Relaxed structures: P-62m Pd2Si(10-10) on C2/m CoGe(110)

4 cells of Pd2Si(10-10) on 3 of CoGe(110), with [1-213] along [1-12]; the film is strained by −0.5% and −2.8% in the plane and +2.4% along its normal. The learned potential PET-MAD placed the film on the substrate, for up to three pairs of terminations. DFT then relaxed up to 6 Å on each side of the interface, with the rest of the substrate held and the rest of the film rigid, and the same atoms of each slab alone.

The strained slab of P-62m Pd2Si(10-10) alone (72 Pd and 36 Si atoms), relaxed in r2SCAN+rVV10:
108
Lattice="3.9005 5.9905 0 -10.6828 5.9905 0 0 0 28.8" pbc="T T F"
Pd -1.47 1.749 6.621
Pd -3.166 4.744 6.621
Pd -4.861 7.74 6.621
Pd -6.557 10.735 6.621
Si -0.906 4.024 6.859
Si -9.893 7.02 6.859
Si -2.602 7.02 6.859
Si -4.297 10.015 6.859
Pd -6.113 5.131 7.088
Pd 1.178 5.131 7.088
Pd -7.809 8.127 7.088
Pd -0.517 8.127 7.088
Pd 0.518 2.821 8.588
Si -4.609 3.98 8.592
Pd -8.469 5.816 8.588
Pd -1.177 5.816 8.588
Si -6.305 6.975 8.592
Si 0.987 6.975 8.592
Pd -2.873 8.812 8.588
Si -8.001 9.97 8.592
Pd -2.284 3.28 8.798
Pd -3.98 6.275 8.798
Pd 3.312 6.275 8.798
Pd -5.675 9.271 8.798
Pd -6.231 5.073 10.167
Pd 1.061 5.073 10.167
Pd -7.926 8.068 10.167
Pd -0.635 8.068 10.167
Si -0.988 3.998 10.63
Si -9.975 6.993 10.63
Si -2.684 6.993 10.63
Si -4.379 9.988 10.63
Pd -1.873 1.559 10.976
Pd -3.568 4.554 10.976
Pd -5.264 7.549 10.976
Pd -6.959 10.544 10.976
Pd 1.006 3.096 12.159
Pd -7.981 6.091 12.159
Pd -0.69 6.091 12.159
Pd -2.385 9.086 12.159
Si -3.793 2.495 12.486
Si -5.489 5.491 12.486
Si 1.803 5.491 12.486
Si -7.184 8.486 12.486
Pd -0.016 0.595 12.867
Pd -1.712 3.59 12.867
Pd -3.408 6.585 12.867
Pd -5.103 9.58 12.867
Pd -2.33 1.326 14.399
Si -0.139 2.481 14.399
Pd -4.025 4.322 14.399
Pd -6.795 4.784 14.4
Pd 0.497 4.784 14.4
Si -9.126 5.476 14.399
Si -1.834 5.476 14.399
Pd -5.721 7.317 14.399
Pd -8.491 7.779 14.4
Pd -1.199 7.779 14.4
Si -3.53 8.472 14.399
Pd -7.416 10.312 14.399
Pd -0.017 0.595 15.929
Pd -1.713 3.59 15.929
Pd -3.408 6.585 15.929
Pd -5.104 9.581 15.929
Si -3.793 2.495 16.313
Si -5.488 5.49 16.313
Si 1.803 5.49 16.313
Si -7.184 8.486 16.313
Pd 1.004 3.095 16.642
Pd -7.983 6.09 16.642
Pd -0.691 6.09 16.642
Pd -2.387 9.085 16.642
Pd -1.837 1.575 17.828
Pd -3.533 4.57 17.828
Pd -5.228 7.565 17.828
Pd -6.924 10.56 17.828
Si -0.983 3.997 18.177
Si -9.971 6.992 18.177
Si -2.679 6.992 18.177
Si -4.374 9.988 18.177
Pd -6.218 5.079 18.605
Pd 1.074 5.079 18.605
Pd -7.914 8.074 18.605
Pd -0.622 8.074 18.605
Pd -2.304 3.275 20.007
Pd -4 6.27 20.007
Pd 3.292 6.27 20.007
Pd -5.695 9.265 20.007
Pd 0.513 2.831 20.196
Si -4.624 3.973 20.179
Pd -8.474 5.827 20.196
Pd -1.182 5.827 20.196
Si -6.319 6.968 20.179
Si 0.972 6.968 20.179
Pd -2.878 8.822 20.196
Si -8.015 9.963 20.179
Pd -6.117 5.126 21.709
Pd 1.175 5.126 21.709
Pd -7.812 8.121 21.709
Pd -0.521 8.121 21.709
Si -0.931 4.029 21.921
Si -9.918 7.024 21.921
Si -2.626 7.024 21.921
Si -4.322 10.019 21.921
Pd -1.495 1.746 22.186
Pd -3.191 4.741 22.186
Pd -4.886 7.736 22.186
Pd -6.582 10.731 22.186

The interface (48 Co, 48 Ge, 72 Pd and 36 Si atoms), relaxed in r2SCAN+rVV10:
204
Lattice="3.9005 5.9905 0 -10.6828 5.9905 0 0 0 43.2" pbc="T T F"
Ge -4.607 2.849 6.515
Ge 0.254 2.849 6.515
Ge -5.568 8.839 6.515
Ge -8.434 6.919 7.066
Ge -3.573 6.919 7.066
Ge 1.288 6.919 7.066
Co -4.539 4.777 7.91
Co 0.322 4.777 7.91
Co -5.5 10.767 7.91
Ge -6.986 4.607 8.065
Ge -2.125 4.607 8.065
Ge 2.736 4.607 8.065
Co -3.358 2.612 8.535
Co -0.975 2.554 8.475
Co 1.503 2.612 8.535
Co -6.797 8.544 8.475
Co -1.936 8.544 8.475
Co -4.319 8.602 8.535
Ge 0.287 0.626 9.229
Ge -5.535 6.616 9.229
Ge -0.674 6.616 9.229
Co -7.955 6.475 9.351
Co -3.093 6.475 9.351
Co 1.768 6.475 9.351
Ge -4.612 3.845 10.072
Ge 0.249 3.845 10.072
Ge -5.572 9.835 10.072
Ge -2.18 2.434 10.566
Ge -8.002 8.424 10.566
Ge -3.141 8.424 10.566
Co -9.486 5.82 11.386
Co -4.625 5.82 11.386
Co 0.236 5.82 11.386
Ge -7.059 5.694 11.47
Ge -2.197 5.694 11.47
Ge 2.664 5.694 11.47
Co -5.822 3.7 12.089
Co -3.391 3.7 12.089
Co -0.961 3.7 12.089
Co 1.47 3.7 12.089
Co -6.782 9.691 12.089
Co -4.352 9.691 12.089
Ge 0.273 1.708 12.737
Ge -5.548 7.699 12.737
Ge -0.687 7.699 12.737
Co -2.167 1.572 12.781
Co -7.989 7.562 12.781
Co -3.128 7.562 12.781
Ge -4.588 5.03 13.604
Ge 0.273 5.03 13.604
Ge -5.548 11.021 13.604
Ge -2.194 3.515 14.097
Ge -8.016 9.506 14.097
Ge -3.155 9.506 14.097
Ge -2.195 6.835 14.946
Co -9.464 6.985 14.945
Co -4.606 6.973 14.932
Co 0.244 6.972 14.925
Ge -1.236 0.849 14.967
Ge -7.052 6.847 14.954
Co -8.267 4.841 15.583
Co -3.396 4.843 15.617
Co -0.962 4.834 15.595
Co 1.472 4.835 15.641
Co -5.816 4.853 15.588
Co -6.785 10.848 15.631
Co -2.174 2.72 16.328
Ge -4.585 2.847 16.254
Ge 0.278 2.848 16.268
Co -7.946 8.734 16.305
Co -3.132 8.709 16.305
Ge -5.538 8.835 16.3
Ge 0.258 6.168 17.121
Ge -9.469 6.158 17.152
Ge -4.553 6.191 17.153
Ge -7.064 4.758 17.521
Ge -2.204 4.706 17.593
Ge 2.7 4.713 17.676
Co 1.259 2.147 18.387
Ge -2.244 7.851 18.368
Ge -1.322 1.922 18.484
Ge -7.073 7.974 18.531
Co 0.164 8.078 18.475
Co -4.695 8.085 18.551
Co -0.985 5.942 19.084
Co -8.241 5.994 19.116
Co -5.85 5.973 19.077
Co 1.409 5.952 19.149
Co 0.004 0.104 19.231
Co -3.382 6.009 19.256
Ge -4.609 4.01 19.501
Co -3.065 9.737 19.528
Ge 0.23 3.785 19.576
Ge -5.491 10.026 19.581
Co -2.214 3.816 19.744
Co -7.899 9.925 19.939
Pd -1.473 7.953 20.9
Si -4.788 6.492 21.017
Pd -8.914 7.757 20.98
Si 2.49 6.12 21.145
Pd -6.968 5.416 21.325
Pd 0.163 5.411 21.321
Si -3.241 2.89 21.518
Pd -4.343 8.782 21.631
Si -6.866 8.86 21.656
Pd -5.997 11.323 21.741
Pd -0.796 2.664 21.774
Pd -2.633 5.523 21.751
Pd 1.911 3.979 22.935
Pd -5.453 3.897 23.006
Pd -0.011 7.194 23.212
Si 0.972 1.722 23.334
Pd -7.376 7.128 23.271
Si -2.393 7.658 23.266
Si -7.88 4.666 23.403
Si -0.637 4.716 23.423
Pd -4.532 6.623 23.538
Pd 2.819 6.569 23.595
Pd -2.699 3.61 23.762
Pd -6.068 9.556 23.821
Pd -0.435 2.855 25.231
Si -4.277 4.763 25.191
Si 3.028 4.766 25.225
Pd -9.404 5.933 25.241
Pd -2.147 5.946 25.177
Si -2.612 1.719 25.29
Pd -6.592 5.373 25.285
Pd 0.691 5.388 25.275
Si -6.01 7.689 25.318
Pd -8.369 8.503 25.338
Pd -3.797 8.827 25.259
Pd -1.046 8.469 25.351
Pd -1.011 0.628 26.802
Pd -2.707 3.623 26.802
Pd -4.402 6.618 26.802
Pd -6.098 9.614 26.802
Si 1.069 1.723 27.186
Si -7.918 4.718 27.186
Si -0.626 4.718 27.186
Si -2.322 7.713 27.186
Pd -5.423 4.119 27.514
Pd 1.868 4.119 27.514
Pd -7.119 7.114 27.514
Pd 0.173 7.114 27.514
Pd -0.932 2.62 28.763
Pd -9.919 5.615 28.763
Pd -2.627 5.615 28.763
Pd -4.323 8.611 28.763
Si -3.424 3.22 29.091
Si -5.12 6.216 29.091
Si 2.172 6.216 29.091
Si -6.815 9.211 29.091
Pd -7.201 5.121 29.472
Pd 0.091 5.121 29.472
Pd -8.896 8.116 29.472
Pd -1.605 8.116 29.472
Pd -0.422 0.932 31.004
Si 0.213 3.235 31.003
Pd -2.118 3.928 31.004
Pd -4.888 4.39 31.004
Pd 2.404 4.39 31.004
Si -8.774 6.23 31.003
Si -1.482 6.23 31.003
Pd -3.813 6.923 31.004
Pd -6.583 7.385 31.004
Pd 0.708 7.385 31.004
Si -3.178 9.225 31.003
Pd -5.509 9.918 31.004
Pd -7.208 5.113 32.54
Pd 0.084 5.113 32.54
Pd -8.903 8.109 32.54
Pd -1.611 8.109 32.54
Si -3.423 3.213 32.893
Si -5.118 6.208 32.893
Si 2.174 6.208 32.893
Si -6.814 9.204 32.893
Pd -0.953 2.604 33.204
Pd -9.94 5.599 33.204
Pd -2.649 5.599 33.204
Pd -4.344 8.594 33.204
Pd -5.388 4.127 34.466
Pd 1.903 4.127 34.466
Pd -7.084 7.122 34.466
Pd 0.208 7.122 34.466
Si 1.135 1.759 34.846
Si -7.852 4.754 34.846
Si -0.561 4.754 34.846
Si -2.256 7.749 34.846
Pd -0.976 0.635 35.163
Pd -2.672 3.631 35.163
Pd -4.367 6.626 35.163
Pd -6.063 9.621 35.163
Pd -0.282 2.953 36.421
Pd -9.269 5.949 36.421
Pd -1.978 5.949 36.421
Pd -3.673 8.944 36.421
Si -2.468 1.793 36.671
Si -4.163 4.788 36.671
Si -5.859 7.783 36.671
Si -7.554 10.778 36.671
Pd -6.442 5.502 36.752
Pd 0.85 5.502 36.752
Pd -8.137 8.497 36.752
Pd -0.846 8.497 36.752

The strained slab of P-62m Pd2Si(10-10) alone (72 Pd and 36 Si atoms), relaxed in r2SCAN+rVV10:
108
Lattice="3.9005 5.9905 0 -10.6828 5.9905 0 0 0 28.8" pbc="T T F"
Pd -7.144 4.842 6.574
Pd 0.146 4.841 6.575
Pd -9.15 8.267 6.601
Pd -1.859 8.268 6.6
Si -3.679 3.351 6.998
Si -5.104 5.997 6.977
Si 2.187 5.995 6.977
Si -7.071 9.342 6.999
Pd -1.431 2.424 7.091
Pd -4.821 8.417 7.092
Pd -9.931 5.583 7.195
Pd -2.64 5.583 7.195
Pd -7.131 7.101 8.36
Pd 0.159 7.101 8.361
Pd -5.509 4.07 8.658
Pd 1.782 4.069 8.658
Si -7.964 4.747 8.739
Si -0.672 4.747 8.74
Si -9.557 7.594 8.781
Si -2.266 7.596 8.781
Pd -0.992 0.611 9.211
Pd -2.731 3.654 9.237
Pd -4.383 6.602 9.211
Pd -6.122 9.645 9.237
Si -2.551 1.759 10.693
Pd -0.375 2.924 10.687
Pd -6.684 5.495 10.712
Pd 0.608 5.496 10.712
Si -5.942 7.749 10.693
Pd -8.283 8.356 10.728
Pd -0.992 8.357 10.728
Pd -3.766 8.915 10.687
Si -4.346 4.716 10.763
Si 2.945 4.716 10.763
Pd -9.43 5.901 10.793
Pd -2.139 5.9 10.792
Pd -1.024 0.629 12.247
Pd -2.72 3.624 12.247
Pd -4.415 6.62 12.247
Pd -6.111 9.615 12.247
Si 1.056 1.724 12.631
Si -7.931 4.72 12.631
Si -0.64 4.72 12.631
Si -2.335 7.715 12.631
Pd -5.437 4.12 12.96
Pd 1.855 4.12 12.96
Pd -7.132 7.115 12.96
Pd 0.16 7.115 12.96
Pd -0.945 2.622 14.209
Pd -9.932 5.617 14.209
Pd -2.64 5.617 14.209
Pd -4.336 8.612 14.209
Si -3.437 3.222 14.537
Si -5.133 6.217 14.537
Si 2.159 6.217 14.537
Si -6.828 9.212 14.537
Pd -7.214 5.122 14.917
Pd 0.078 5.123 14.917
Pd -8.909 8.118 14.917
Pd -1.618 8.118 14.917
Pd -0.435 0.934 16.45
Si 0.2 3.236 16.449
Pd -2.131 3.929 16.45
Pd -4.901 4.391 16.449
Pd 2.391 4.391 16.449
Si -8.787 6.231 16.449
Si -1.495 6.231 16.449
Pd -3.826 6.924 16.45
Pd -6.596 7.386 16.449
Pd 0.695 7.386 16.449
Si -3.191 9.226 16.449
Pd -5.522 9.919 16.45
Pd -7.221 5.115 17.986
Pd 0.071 5.115 17.986
Pd -8.916 8.11 17.986
Pd -1.625 8.11 17.986
Si -3.436 3.214 18.338
Si -5.131 6.21 18.338
Si 2.16 6.21 18.338
Si -6.827 9.205 18.338
Pd -0.966 2.605 18.649
Pd -9.953 5.6 18.649
Pd -2.662 5.6 18.649
Pd -4.357 8.595 18.649
Pd -5.402 4.128 19.911
Pd 1.89 4.128 19.911
Pd -7.097 7.123 19.911
Pd 0.194 7.123 19.911
Si 1.122 1.76 20.291
Si -7.865 4.755 20.291
Si -0.574 4.755 20.291
Si -2.269 7.75 20.291
Pd -0.989 0.637 20.608
Pd -2.685 3.632 20.608
Pd -4.38 6.627 20.608
Pd -6.076 9.622 20.608
Pd -0.295 2.955 21.866
Pd -9.283 5.95 21.866
Pd -1.991 5.95 21.866
Pd -3.686 8.945 21.866
Si -2.481 1.794 22.116
Si -4.176 4.789 22.116
Si 3.115 4.789 22.116
Si -5.872 7.784 22.116
Pd -6.455 5.503 22.197
Pd 0.837 5.503 22.197
Pd -8.15 8.498 22.197
Pd -0.859 8.498 22.197

The interface (48 Co, 48 Ge, 72 Pd and 36 Si atoms), relaxed in r2SCAN+rVV10:
204
Lattice="3.9005 5.9905 0 -10.6828 5.9905 0 0 0 44.8" pbc="T T F"
Ge -4.607 2.849 7.245
Ge 0.254 2.849 7.245
Ge -5.568 8.839 7.245
Ge -8.434 6.919 7.796
Ge -3.573 6.919 7.796
Ge 1.288 6.919 7.796
Co -4.539 4.777 8.641
Co 0.322 4.777 8.641
Co -5.5 10.767 8.641
Ge -6.986 4.607 8.795
Ge -2.125 4.607 8.795
Ge 2.736 4.607 8.795
Co -0.975 2.554 9.205
Co -6.797 8.544 9.205
Co -1.936 8.544 9.205
Co -3.358 2.612 9.265
Co 1.503 2.612 9.265
Co -4.319 8.602 9.265
Ge 0.287 0.626 9.959
Ge -5.535 6.616 9.959
Ge -0.674 6.616 9.959
Co -7.955 6.475 10.081
Co -3.093 6.475 10.081
Co 1.768 6.475 10.081
Ge -4.612 3.845 10.802
Ge 0.249 3.845 10.802
Ge -5.572 9.835 10.802
Ge -2.18 2.434 11.297
Ge -8.002 8.424 11.297
Ge -3.141 8.424 11.297
Co -9.486 5.82 12.116
Co -4.625 5.82 12.116
Co 0.236 5.82 12.116
Ge -7.059 5.694 12.2
Ge -2.197 5.694 12.2
Ge 2.664 5.694 12.2
Co -5.822 3.7 12.819
Co -3.391 3.7 12.819
Co -0.961 3.7 12.819
Co 1.47 3.7 12.819
Co -6.782 9.691 12.819
Co -4.352 9.691 12.819
Co -2.167 1.572 13.511
Ge 0.273 1.708 13.467
Co -7.989 7.562 13.511
Co -3.128 7.562 13.511
Ge -5.548 7.699 13.467
Ge -0.687 7.699 13.467
Ge -4.588 5.03 14.334
Ge 0.273 5.03 14.334
Ge -5.548 11.021 14.334
Ge -2.194 3.515 14.827
Ge -8.016 9.506 14.827
Ge -3.155 9.506 14.827
Co -9.457 6.987 15.649
Ge -1.236 0.849 15.667
Ge -7.051 6.845 15.689
Ge -2.202 6.828 15.688
Co -4.608 6.961 15.679
Co 0.234 6.967 15.663
Co -8.262 4.844 16.327
Co -5.817 4.838 16.331
Co -0.969 4.828 16.339
Co 1.469 4.845 16.341
Co -6.783 10.859 16.338
Co -3.391 4.832 16.379
Co -2.15 2.707 17.012
Ge -4.597 2.83 16.965
Ge 0.304 2.851 16.961
Ge -5.527 8.828 16.967
Co -3.124 8.709 17.061
Co -7.96 8.752 17.06
Ge -4.54 6.116 17.939
Ge 0.23 6.107 17.863
Ge -9.48 6.173 17.867
Ge -7.061 4.791 18.272
Ge 2.701 4.819 18.348
Ge -2.258 4.659 18.409
Ge -1.22 1.874 19.041
Co -3.682 2.079 19.086
Ge -7.061 7.862 19.085
Co 1.158 2.101 19.161
Ge -2.264 7.818 19.236
Co -4.613 8.002 19.241
Co -1.006 5.945 19.826
Co -8.295 6.022 19.855
Co -5.864 5.976 19.874
Co 1.416 6.023 19.907
Co 0.003 0.036 20.052
Ge -4.676 3.852 20.106
Ge -5.505 9.972 20.114
Ge 0.277 3.985 20.281
Co -7.886 9.66 20.311
Co -3.189 9.828 20.301
Co -3.382 5.827 20.403
Co -2.05 3.568 20.483
Si -4.804 7.219 21.516
Si -1.438 1.045 21.668
Pd -7.193 7.548 21.844
Pd 0.174 7.794 21.753
Pd 0.771 2.04 21.883
Pd -2.609 8.096 22.084
Pd -5.631 4.837 22.189
Si -3.24 4.202 22.276
Pd 1.58 4.793 22.259
Si -6.806 10.003 22.268
Pd -8.505 5.155 22.35
Pd -1.156 5.387 22.41
Pd -1.611 2.78 23.401
Pd -5.1 8.692 23.47
Pd -3.622 6.1 23.626
Pd 3.729 6.051 23.595
Si -6.975 3.919 23.931
Si -8.703 7.085 23.901
Si 0.286 4.025 24.039
Si -1.415 7.152 23.98
Pd -4.335 3.42 24.316
Pd -6.379 6.401 24.312
Pd 0.977 6.503 24.312
Pd -7.8 9.38 24.358
Pd -1.758 4.855 25.474
Pd -5.15 10.824 25.451
Pd -0.009 1.975 25.559
Pd -3.411 7.96 25.59
Si -2.47 2.461 25.819
Si -5.885 8.416 25.847
Si -4.253 5.568 25.874
Si 3.052 5.577 25.864
Pd -6.296 4.434 26.235
Pd 0.996 4.458 26.265
Pd -8.026 7.393 26.27
Pd -0.719 7.421 26.277
Si 1.103 2.55 27.769
Pd -1.228 3.243 27.77
Pd -3.998 3.705 27.77
Si -7.884 5.545 27.769
Si -0.592 5.545 27.769
Pd -10.215 6.238 27.77
Pd -2.923 6.238 27.77
Pd -5.693 6.7 27.77
Pd 1.599 6.7 27.77
Si -2.288 8.541 27.769
Pd -4.619 9.233 27.77
Pd -7.389 9.696 27.77
Pd -6.31 4.436 29.3
Pd 0.982 4.436 29.3
Pd -8.006 7.432 29.3
Pd -0.714 7.432 29.3
Si -2.534 2.536 29.684
Si -4.23 5.531 29.684
Si 3.062 5.531 29.684
Si -5.926 8.527 29.684
Pd -0.04 1.937 30.012
Pd -1.735 4.932 30.012
Pd -3.431 7.927 30.012
Pd -5.126 10.922 30.012
Pd -4.535 3.433 31.261
Pd -6.231 6.429 31.261
Pd 1.061 6.429 31.261
Pd -7.926 9.424 31.261
Si -7.027 4.034 31.589
Si 0.264 4.034 31.589
Si -8.723 7.029 31.589
Si -1.431 7.029 31.589
Pd -1.817 2.939 31.97
Pd -3.513 5.934 31.97
Pd 3.779 5.934 31.97
Pd -5.208 8.93 31.97
Pd 0.519 2.229 33.443
Pd -8.468 5.225 33.443
Pd -1.176 5.225 33.443
Pd -2.872 8.22 33.443
Si -1.693 1.054 33.467
Si -3.389 4.049 33.467
Pd -5.717 4.746 33.514
Pd 1.575 4.746 33.514
Si -5.084 7.044 33.467
Pd -7.412 7.741 33.514
Pd -0.121 7.741 33.514
Si -6.78 10.039 33.467
Pd -1.779 2.959 34.948
Pd -3.474 5.955 34.948
Pd 3.817 5.955 34.948
Pd -5.17 8.95 34.948
Si -6.998 4.017 35.437
Si 0.294 4.017 35.437
Si -8.693 7.012 35.437
Si -1.402 7.012 35.437
Pd -4.473 3.451 35.731
Pd -6.168 6.447 35.731
Pd 1.123 6.447 35.731
Pd -7.864 9.442 35.731
Pd -0.211 1.854 36.985
Pd -1.907 4.849 36.985
Pd -3.602 7.844 36.985
Pd -5.298 10.839 36.985
Si -2.587 2.503 37.206
Si -4.283 5.498 37.206
Si 3.009 5.498 37.206
Si -5.978 8.493 37.206
Pd -6.361 4.395 37.621
Pd 0.93 4.395 37.621
Pd -8.057 7.39 37.621
Pd -0.765 7.39 37.621

The strained slab of P-62m Pd2Si(10-10) alone (72 Pd and 36 Si atoms), relaxed in r2SCAN+rVV10:
108
Lattice="3.9005 5.9905 0 -10.6828 5.9905 0 0 0 28.8" pbc="T T F"
Si -3.27 4.08 6.642
Pd -5.544 4.866 6.563
Pd 1.748 4.865 6.562
Pd -7.18 7.764 6.56
Pd 0.112 7.765 6.56
Si -6.662 10.07 6.642
Si -1.478 1.131 6.665
Si -4.869 7.123 6.665
Pd -8.379 5.244 6.886
Pd -1.086 5.244 6.888
Pd 0.661 2.275 7.007
Pd -2.731 8.267 7.007
Pd -1.769 2.957 8.163
Pd -3.432 5.902 8.168
Pd -5.161 8.948 8.164
Pd -6.823 11.892 8.168
Si -6.947 4.118 8.488
Si 0.346 4.116 8.488
Si -8.579 7.014 8.483
Si -1.288 7.016 8.483
Pd -4.484 3.421 8.826
Pd -7.876 9.411 8.826
Pd -6.1 6.454 8.895
Pd 1.19 6.453 8.894
Pd -0.058 1.893 10.126
Pd -1.697 4.911 10.129
Pd -3.449 7.883 10.126
Pd -5.088 10.902 10.129
Si -2.516 2.533 10.448
Si -4.187 5.484 10.447
Si 3.104 5.484 10.447
Si -5.908 8.524 10.448
Pd -6.279 4.402 10.802
Pd 1.013 4.402 10.802
Pd -7.985 7.418 10.799
Pd -0.693 7.418 10.799
Si 1.13 2.534 12.34
Pd -1.201 3.227 12.341
Pd -3.971 3.689 12.341
Si -7.857 5.529 12.34
Si -0.565 5.529 12.34
Pd -10.188 6.222 12.341
Pd -2.897 6.222 12.341
Pd -5.666 6.684 12.341
Pd 1.625 6.684 12.341
Si -2.261 8.525 12.34
Pd -4.592 9.218 12.341
Pd -7.362 9.68 12.341
Pd -6.283 4.42 13.871
Pd 1.008 4.42 13.871
Pd -7.979 7.416 13.871
Pd -0.687 7.416 13.871
Si -2.508 2.52 14.255
Si -4.203 5.516 14.255
Si 3.088 5.516 14.255
Si -5.899 8.511 14.255
Pd -0.013 1.921 14.583
Pd -1.709 4.916 14.583
Pd -3.404 7.911 14.583
Pd -5.1 10.906 14.583
Pd -4.508 3.417 15.832
Pd -6.204 6.413 15.832
Pd 1.088 6.413 15.832
Pd -7.9 9.408 15.832
Si -7.001 4.018 16.16
Si 0.291 4.018 16.16
Si -8.696 7.013 16.16
Si -1.405 7.013 16.16
Pd -1.79 2.923 16.541
Pd -3.486 5.918 16.541
Pd 3.806 5.918 16.541
Pd -5.182 8.914 16.541
Si -1.667 1.038 18.037
Pd 0.546 2.214 18.014
Si -3.362 4.033 18.037
Pd -8.441 5.209 18.014
Pd -1.15 5.209 18.014
Si -5.058 7.028 18.037
Pd -2.845 8.204 18.014
Si -6.753 10.024 18.037
Pd -5.69 4.73 18.084
Pd 1.601 4.73 18.084
Pd -7.386 7.725 18.084
Pd -0.094 7.725 18.084
Pd -1.752 2.943 19.519
Pd -3.448 5.939 19.519
Pd 3.844 5.939 19.519
Pd -5.143 8.934 19.519
Si -6.971 4.001 20.008
Si 0.321 4.001 20.008
Si -8.667 6.996 20.008
Si -1.375 6.996 20.008
Pd -4.446 3.436 20.302
Pd -6.142 6.431 20.302
Pd 1.15 6.431 20.302
Pd -7.838 9.426 20.302
Pd -0.185 1.838 21.556
Pd -1.88 4.833 21.556
Pd -3.576 7.828 21.556
Pd -5.271 10.824 21.556
Si -2.561 2.487 21.777
Si -4.256 5.482 21.777
Si 3.036 5.482 21.777
Si -5.952 8.477 21.777
Pd -6.335 4.379 22.192
Pd 0.957 4.379 22.192
Pd -8.03 7.374 22.192
Pd -0.739 7.374 22.192
